Relaxed point defects in SrSnTe2 (Fd-3m)

Each is one defect in a periodic cell, named by the atoms that it adds and removes. Nearby atoms may have rearranged, and its site needn't be the most stable one. Unless it was free, the lattice is the bulk crystal's, which may come from another functional.

Na in place of one Sr atom (NaSn16Sr15Te32, charge +1), relaxed in r2SCAN:
64
Lattice="0 13.1485 0 -13.1485 0 0 0 0 13.1485" pbc="T T T"
Te -9.922 0.073 0.024
Te -13.129 3.23 0.018
Te -6.654 3.33 0.025
Sr -3.318 3.261 0.019
Sn -3.325 9.889 0.005
Sr -6.583 13.145 0.019
Te -3.398 6.604 0.072
Te -6.545 9.81 0.067
Sr -10.171 6.556 2.972
Te -13.135 0.062 3.223
Te -9.987 3.234 3.184
Sn -9.907 13.144 3.249
Sn -0.05 3.195 3.283
Te -0.294 6.545 3.255
Sn -3.257 6.573 3.317
Te -3.402 9.793 3.254
Te -9.884 9.931 3.268
Sr -0.077 9.893 3.265
Sr -3.325 13.136 3.298
Sr -6.642 3.312 3.376
Te -3.302 3.323 3.365
Sn -6.665 9.947 3.42
Te -6.655 13.098 3.352
Te -7.063 6.642 3.994
Te -9.081 6.659 6.036
Te -13.128 3.331 6.494
Sr -9.776 3.331 6.523
Te -3.011 6.533 6.55
Sn -9.71 9.934 6.473
Te -9.789 13.104 6.494
Sn -6.523 0.016 6.625
Te -3.32 0.058 6.635
Sn -3.283 3.205 6.59
Sn -0.076 6.59 6.621
Te -13.077 9.81 6.601
Sr -3.257 9.873 6.587
Te -6.578 9.966 6.564
Sr -13.127 13.143 6.562
Te -6.443 3.247 6.71
Na -6.132 6.528 6.991
Te -6.513 0.05 9.832
Te -3.319 3.223 9.83
Sr -13.131 3.262 9.831
Te -13.078 6.608 9.751
Te -9.892 9.801 9.751
Sn -13.145 9.894 9.822
Sr -9.85 13.142 9.827
Sn -6.553 3.208 9.854
Te -9.785 3.331 9.862
Sn -9.834 6.587 9.895
Sr -3.253 6.562 9.899
Sr -6.56 9.869 9.886
Te -3.227 9.902 9.921
Sn -3.275 13.147 9.872
Te -0.04 13.08 9.898
Te -6.597 6.531 10.114
Te -9.889 6.556 12.849
Sn -0.035 0.003 13.114
Sn -9.865 3.194 13.099
Sn -6.531 6.585 13.054
Sr -0.098 6.575 13.05
Sr -9.883 9.901 13.075
Te -0.072 9.91 13.075
Te -3.245 13.077 13.105

Na in place of one Sr atom (NaSn32Sr31Te64, charge -1), relaxed in r2SCAN:
128
Lattice="-13.1485 0 13.1485 0 13.1485 13.1485 -13.1485 13.1485 0" pbc="T T T"
Sr -3.294 3.292 0.001
Sr -9.858 9.856 0.003
Te -6.516 6.627 3.236
Te -13.101 13.192 3.237
Sr -3.295 0.002 3.291
Sr -6.574 3.298 3.298
Te -3.235 3.333 3.336
Sn 0.002 3.294 3.293
Sr -9.848 6.574 3.299
Sn -3.297 6.574 3.296
Sr -13.147 9.854 3.292
Te -9.811 9.909 3.339
Sn -6.574 9.853 3.295
Sn -9.855 13.149 3.294
Te -3.24 6.521 6.515
Te -6.629 9.904 6.521
Te -9.811 13.111 6.522
Te -13.188 16.481 6.523
Te -6.519 3.244 6.626
Sr -9.848 3.3 6.573
Sn -3.294 3.295 6.572
Te -9.908 6.628 6.63
Sr -6.574 6.574 6.573
Te -13.109 9.816 6.624
Sr -3.3 9.848 6.574
Sn -9.854 9.854 6.575
Sr -13.148 13.149 6.574
Te -16.486 13.186 6.626
Te -13.109 6.622 9.811
Sr -3.301 6.575 9.847
Te -9.914 9.816 9.811
Sr -6.575 9.85 9.849
Sn -3.298 13.147 9.85
Te -19.672 13.187 9.811
Te -6.521 13.184 9.811
Te -16.486 16.389 9.809
Te -13.11 19.774 9.811
Sr -9.858 0.004 9.854
Sr -13.146 3.292 9.854
Te -9.812 3.335 9.913
Sn -6.575 3.298 9.851
Te -6.633 6.522 9.908
Sn -9.852 6.576 9.85
Te -16.388 9.906 9.908
Sn -13.15 9.854 9.854
Te -3.24 9.907 9.91
Sn -0.003 9.852 9.851
Sn -16.442 13.148 9.854
Te -13.196 13.105 9.911
Sr -9.855 13.147 9.857
Sr -13.151 16.443 9.856
Te -9.812 16.483 9.908
Sn -9.855 3.295 13.148
Te -9.811 6.526 13.107
Sr -13.148 6.574 13.148
Sn -16.443 9.855 13.147
Te -13.196 9.907 13.102
Sr -9.856 9.857 13.145
Sn -3.298 9.851 13.147
Sr -19.723 13.149 13.148
Te -16.386 13.105 13.1
Sr -6.574 13.149 13.148
Te -3.238 13.106 13.101
Sn -0.003 13.146 13.146
Sr -16.439 16.442 13.144
Sn -9.851 16.447 13.149
Te -19.773 16.481 13.107
Te -6.626 16.483 13.109
Sr -13.149 19.723 13.148
Te -9.812 19.674 13.109
Te -13.196 23.055 13.102
Te -13.102 3.242 13.194
Te -16.486 6.623 13.188
Te -19.674 9.818 13.188
Te -6.524 9.815 13.187
Te -23.06 13.193 13.196
Sn -13.146 13.151 13.151
Te -9.911 13.193 13.195
Te -13.102 16.391 13.194
Sn -19.713 19.731 13.215
Te -16.486 19.773 13.186
Te -16.486 9.814 16.383
Sr -13.151 9.856 16.443
Sr -16.44 13.145 16.442
Te -13.101 13.192 16.386
Sn -9.851 13.15 16.446
Te -23.057 16.392 16.387
Sn -13.146 16.446 16.445
Te -9.909 16.391 16.386
Te -19.66 19.782 16.397
Te -16.485 22.964 16.387
Te -13.188 6.526 16.486
Te -9.812 9.905 16.485
Te -19.774 13.111 16.485
Te -6.628 13.112 16.484
Sr -19.72 16.456 16.455
Te -16.387 16.481 16.485
Sr -22.99 19.726 16.455
Sn -16.471 19.722 16.469
Te -13.187 19.672 16.485
Sn -19.723 22.973 16.468
Sr -13.148 13.149 19.723
Te -9.812 13.115 19.668
Sn -19.714 13.218 19.73
Sr -22.989 16.457 19.725
Sn -16.472 16.474 19.722
Te -13.185 16.483 19.669
Sn -26.229 19.732 19.732
Na -19.723 19.723 19.723
Te -16.399 19.665 19.659
Sn -13.216 19.714 19.712
Sn -22.972 22.972 19.722
Te -19.782 23.041 19.662
Sr -16.457 22.99 19.719
Sn -19.732 26.228 19.714
Te -13.112 9.815 19.776
Te -16.485 13.183 19.777
Te -19.663 16.404 19.781
Te -23.046 19.781 19.785
Te -16.485 16.392 22.959
Sn -19.723 16.474 22.974
Sn -22.975 19.725 22.975
Te -19.785 19.665 23.046
Sr -16.456 19.721 22.989
Te -23.058 22.965 22.96
Sr -19.725 22.99 22.988
Te -13.196 13.106 23.059
Sn -19.733 19.716 26.229
